Relaxed surfaces of BiPbAlMn2O8 (C2/m)

Miller indices refer to the conventional cell with roughly a = 11.9 Å, b = 5.8 Å, c = 10.0 Å, beta = 110.0°. A slab's termination, or an adsorbate's site, needn't be the most stable one. Unless it was free, the lattice is the bulk crystal's, which may come from another functional.

A (100) slab (4 Al, 4 Bi, 8 Mn, 32 O and 4 Pb atoms), relaxed in r2SCAN+rVV10+U:
52
Lattice="5.8023 0 0 0 9.9731 0 0 0 24.6645" pbc="T T F"
Pb 0 0.347 7.272
Bi 0 5.415 7.484
O 0 2.345 8.393
O 2.901 2.098 8.528
O 1.557 4.607 8.546
O 4.245 4.607 8.546
O 0 7.268 8.497
O 1.554 9.516 8.549
O 4.248 9.516 8.549
O 2.901 7.105 8.608
Al 2.901 0.444 9.451
Mn 1.447 2.928 9.482
Mn 4.355 2.928 9.482
Al 2.901 5.491 9.605
Mn 1.474 7.948 9.568
Mn 4.329 7.948 9.568
O 2.901 3.796 10.433
O 1.581 1.346 10.514
O 4.221 1.346 10.514
O 2.901 8.808 10.524
O 0 3.478 10.562
O 1.604 6.389 10.617
O 4.199 6.389 10.617
O 0 8.592 10.654
Bi 0 0.542 11.704
Pb 0 5.402 11.839
Pb 2.901 2.547 12.825
Bi 2.901 7.406 12.96
O 1.297 1.56 14.047
O 4.505 1.56 14.047
O 2.901 9.33 14.011
O 2.901 4.471 14.102
O 0 9.114 14.14
O 0 4.153 14.232
O 1.32 6.602 14.15
O 4.482 6.602 14.15
Mn 1.428 0 15.097
Mn 4.375 0 15.097
Al 0 2.457 15.059
Mn 1.454 5.021 15.183
Mn 4.348 5.021 15.183
Al 0 7.504 15.214
O 0 0.843 16.057
O 1.344 3.342 16.118
O 4.458 3.342 16.118
O 0 5.85 16.136
O 1.347 8.405 16.115
O 4.455 8.405 16.115
O 2.901 0.68 16.167
O 2.901 5.604 16.271
Bi 2.901 2.533 17.181
Pb 2.901 7.601 17.393
